Relaxed structures: Pmc21 AlGaN2(100) [wurtzite (11-20)] on C2/c BiO2(100)

1 cell of AlGaN2(100) on 1 of BiO2(100), with [001] along [010]; the film is strained by +2.3% and +1.5% in the plane and −1.0% along its normal. The learned potential PET-MAD placed the film on the substrate, for up to three pairs of terminations. DFT then relaxed up to 6 Å on each side of the interface, with the rest of the substrate held and the rest of the film rigid, and the same atoms of each slab alone.

The interface (12 Al, 16 Bi, 12 Ga, 24 N and 32 O atoms), relaxed in r2SCAN+rVV10:
96
Lattice="5.1653 0 0 0 5.5623 0 0 0 56" pbc="T T F"
Bi 3.697 1.939 7.617
O 0.402 1.126 8.148
O 4.634 3.796 8.085
O 2.357 3.048 9.112
O 3.01 0.514 9.23
Bi 3.931 4.289 9.941
Bi 1.235 1.476 9.992
O 0.382 5.327 10.832
O 4.843 2.612 10.877
O 2.124 1.957 11.805
O 3.03 4.745 11.75
Bi 3.802 1.066 12.885
Bi 1.363 3.847 12.885
O 2.144 0.163 13.981
O 3.021 2.945 13.981
O 0.334 2.335 14.955
O 4.831 5.116 14.955
Bi 1.291 0.657 15.814
Bi 3.874 3.438 15.814
O 2.917 1.76 16.674
O 2.249 4.541 16.674
O 0.438 1.15 17.648
O 4.727 3.931 17.648
Bi 3.946 0.247 18.744
Bi 1.22 3.028 18.744
O 4.727 2.126 19.839
O 0.438 4.907 19.839
O 2.249 1.516 20.813
O 2.917 4.297 20.813
Bi 3.874 2.619 21.673
Bi 1.291 5.4 21.673
O 4.831 0.941 22.532
O 0.334 3.722 22.532
O 2.144 0.331 23.506
O 3.021 3.112 23.506
Bi 1.363 2.209 24.602
Bi 3.802 4.991 24.602
O 3.119 1.362 25.621
O 2.098 4.105 25.684
O 4.808 3.511 26.799
O 0.456 0.768 26.889
Bi 3.893 1.78 27.515
Bi 1.317 4.562 27.599
O 3.053 0.007 28.171
O 2.141 2.762 28.219
O 4.523 1.977 29.59
O 0.8 4.797 29.721
Bi 1.469 1.437 29.888
Al 4.207 2.723 31.326
Al 1.568 4.344 31.356
N 3.383 4.337 31.385
N 0.864 2.668 31.593
N 3.542 1.68 32.825
N 0.942 5.365 32.848
Ga 4.12 5.361 32.803
Ga 1.589 1.643 33.02
Al 4.14 2.611 34.417
Al 1.557 4.44 34.426
N 3.471 4.403 34.429
N 0.884 2.657 34.499
Ga 1.561 1.669 36.023
N 3.538 1.696 35.982
N 0.957 5.36 35.984
Ga 4.14 5.379 35.977
Al 4.136 2.615 37.546
N 0.882 2.656 37.545
Al 1.555 4.449 37.545
N 3.467 4.408 37.546
Ga 1.558 1.68 39.1
N 3.541 1.697 39.101
N 0.958 5.367 39.1
Ga 4.14 5.384 39.101
Al 4.136 2.615 40.656
N 0.882 2.656 40.655
Al 1.555 4.449 40.656
N 3.467 4.408 40.656
Ga 1.558 1.68 42.21
N 3.541 1.697 42.211
N 0.958 5.367 42.211
Ga 4.14 5.384 42.212
Al 4.139 2.615 43.761
N 0.888 2.661 43.762
Al 1.558 4.449 43.761
N 3.472 4.403 43.762
Ga 1.557 1.674 45.293
N 3.542 1.71 45.316
N 0.959 5.353 45.317
Ga 4.14 5.39 45.294
Al 4.131 2.635 46.909
N 0.876 2.657 46.887
Al 1.55 4.427 46.91
N 3.461 4.405 46.887
Ga 4.254 0.01 48.197
Ga 1.671 1.489 48.197
N 3.487 1.687 48.371
N 0.904 5.376 48.37

The strained slab of Pmc21 AlGaN2(100) [wurtzite (11-20)] alone (12 Al, 12 Ga and 24 N atoms), relaxed in r2SCAN+rVV10:
48
Lattice="5.1653 0 0 0 5.5623 0 0 0 30.24" pbc="T T F"
N 0.842 2.675 6.606
N 3.424 4.402 6.606
Al 4.239 2.812 6.809
Al 1.656 4.265 6.809
Ga 1.545 1.671 8.081
N 3.525 1.702 8.131
N 0.943 5.374 8.131
Ga 4.128 5.405 8.081
Al 4.134 2.624 9.711
N 0.886 2.658 9.689
N 3.469 4.419 9.69
Al 1.552 4.452 9.711
Ga 1.553 1.687 11.241
N 3.533 1.703 11.25
N 0.952 5.373 11.249
Ga 4.137 5.39 11.242
Al 4.136 2.621 12.8
N 0.883 2.662 12.8
N 3.467 4.415 12.801
Al 1.555 4.455 12.8
Ga 1.558 1.686 14.355
N 3.541 1.703 14.356
N 0.959 5.373 14.355
Ga 4.14 5.391 14.356
Al 4.136 2.621 15.911
N 0.883 2.662 15.91
N 3.467 4.415 15.911
Al 1.555 4.455 15.91
Ga 1.558 1.686 17.465
N 3.541 1.703 17.466
N 0.959 5.373 17.465
Ga 4.14 5.391 17.466
Al 4.14 2.621 19.016
N 0.888 2.667 19.017
N 3.472 4.409 19.017
Al 1.558 4.455 19.016
Ga 1.557 1.68 20.548
Ga 4.14 5.396 20.549
N 3.543 1.716 20.571
N 0.96 5.359 20.571
N 0.876 2.663 22.142
N 3.461 4.412 22.142
Al 4.131 2.641 22.163
Al 1.55 4.433 22.164
Ga 4.254 0.016 23.452
Ga 1.671 1.495 23.451
N 3.487 1.693 23.626
N 0.904 5.382 23.625

The interface (12 Al, 16 Bi, 12 Ga, 24 N and 32 O atoms), relaxed in r2SCAN+rVV10:
96
Lattice="5.1653 0 0 0 5.5623 0 0 0 56" pbc="T T F"
Bi 3.697 1.939 7.562
O 4.634 3.796 8.031
O 0.402 1.126 8.093
O 2.357 3.048 9.058
O 3.01 0.514 9.175
Bi 1.235 1.476 9.937
Bi 3.931 4.289 9.887
O 4.843 2.612 10.822
O 0.382 5.327 10.778
O 3.03 4.745 11.696
O 2.124 1.957 11.75
Bi 3.802 1.066 12.83
Bi 1.363 3.847 12.83
O 2.144 0.163 13.926
O 3.021 2.945 13.926
O 0.334 2.335 14.9
O 4.831 5.116 14.9
Bi 1.291 0.657 15.76
Bi 3.874 3.438 15.76
O 2.917 1.76 16.619
O 2.249 4.541 16.619
O 0.438 1.15 17.593
O 4.727 3.931 17.593
Bi 3.946 0.247 18.689
Bi 1.22 3.028 18.689
O 4.727 2.126 19.785
O 0.438 4.907 19.785
O 2.249 1.516 20.759
O 2.917 4.297 20.759
Bi 3.874 2.619 21.618
Bi 1.291 5.4 21.618
O 4.831 0.941 22.478
O 0.334 3.722 22.478
O 2.144 0.331 23.452
O 3.021 3.112 23.452
Bi 1.363 2.209 24.547
Bi 3.802 4.991 24.547
O 3.115 1.363 25.567
O 2.103 4.104 25.631
O 0.427 0.724 26.745
O 4.813 3.498 26.705
Bi 3.908 1.771 27.448
Bi 1.305 4.553 27.53
O 3.016 0.026 28.129
O 2.14 2.746 28.152
O 4.592 2.009 29.447
O 0.74 4.848 29.598
Bi 1.488 1.429 29.843
Ga 4.117 2.74 31.379
Ga 1.513 4.364 31.381
N 3.369 4.43 31.419
N 0.818 2.621 31.606
N 3.378 1.611 32.85
Al 4.036 5.383 32.846
N 0.788 5.444 32.867
Al 1.482 1.643 33.018
Ga 4.057 2.606 34.444
Ga 1.481 4.455 34.448
N 0.87 2.584 34.524
N 3.461 4.485 34.462
N 3.392 1.622 36.009
Al 1.48 1.663 36.043
N 0.811 5.439 36.01
Al 4.061 5.393 36.009
N 0.879 2.587 37.572
Ga 4.061 2.604 37.573
Ga 1.478 4.462 37.571
N 3.461 4.479 37.572
N 3.388 1.628 39.128
Al 1.476 1.669 39.127
N 0.803 5.438 39.127
Al 4.056 5.397 39.128
N 0.879 2.587 40.682
Ga 4.061 2.604 40.683
Ga 1.478 4.462 40.682
N 3.461 4.479 40.683
N 3.388 1.628 42.238
Al 1.476 1.669 42.237
N 0.803 5.438 42.237
Al 4.056 5.397 42.238
N 0.872 2.585 43.788
Ga 4.055 2.604 43.792
Ga 1.472 4.461 43.791
N 3.453 4.48 43.788
N 3.391 1.632 45.346
Al 1.473 1.665 45.322
N 0.807 5.433 45.346
Al 4.054 5.399 45.322
N 0.86 2.591 46.905
N 3.443 4.474 46.906
Ga 4.046 2.617 46.954
Ga 1.465 4.447 46.955
Al 4.155 0.024 48.22
Al 1.573 1.477 48.218
N 3.338 1.611 48.422
N 0.755 5.453 48.424

The strained slab of Pmc21 AlGaN2(100) [wurtzite (11-20)] alone (12 Al, 12 Ga and 24 N atoms), relaxed in r2SCAN+rVV10:
48
Lattice="5.1653 0 0 0 5.5623 0 0 0 30.24" pbc="T T F"
N 0.826 2.608 6.615
N 3.409 4.463 6.615
Ga 4.173 2.786 6.778
Ga 1.59 4.286 6.778
N 3.378 1.623 8.097
Al 1.47 1.657 8.071
N 0.795 5.448 8.097
Al 4.052 5.415 8.071
N 0.881 2.577 9.673
Ga 4.064 2.612 9.683
Ga 1.481 4.459 9.683
N 3.463 4.493 9.673
N 3.392 1.625 11.223
Al 1.479 1.672 11.219
N 0.809 5.446 11.223
Al 4.061 5.399 11.22
N 0.881 2.589 12.774
Ga 4.063 2.607 12.775
Ga 1.481 4.464 12.774
N 3.463 4.481 12.775
N 3.39 1.631 14.331
Al 1.478 1.672 14.33
N 0.805 5.44 14.33
Al 4.059 5.399 14.33
N 0.881 2.589 15.885
Ga 4.063 2.607 15.886
Ga 1.481 4.464 15.885
N 3.463 4.481 15.886
N 3.39 1.631 17.441
Al 1.478 1.672 17.44
N 0.805 5.44 17.44
Al 4.059 5.399 17.441
N 0.874 2.587 18.991
Ga 4.057 2.607 18.995
Ga 1.474 4.463 18.994
N 3.455 4.482 18.99
N 3.393 1.635 20.549
Al 1.476 1.667 20.525
N 0.809 5.435 20.549
Al 4.057 5.402 20.525
N 0.862 2.594 22.108
N 3.446 4.477 22.109
Ga 4.048 2.62 22.157
Ga 1.467 4.449 22.158
Al 4.158 0.027 23.423
Al 1.575 1.48 23.421
N 3.341 1.614 23.625
N 0.758 5.455 23.627
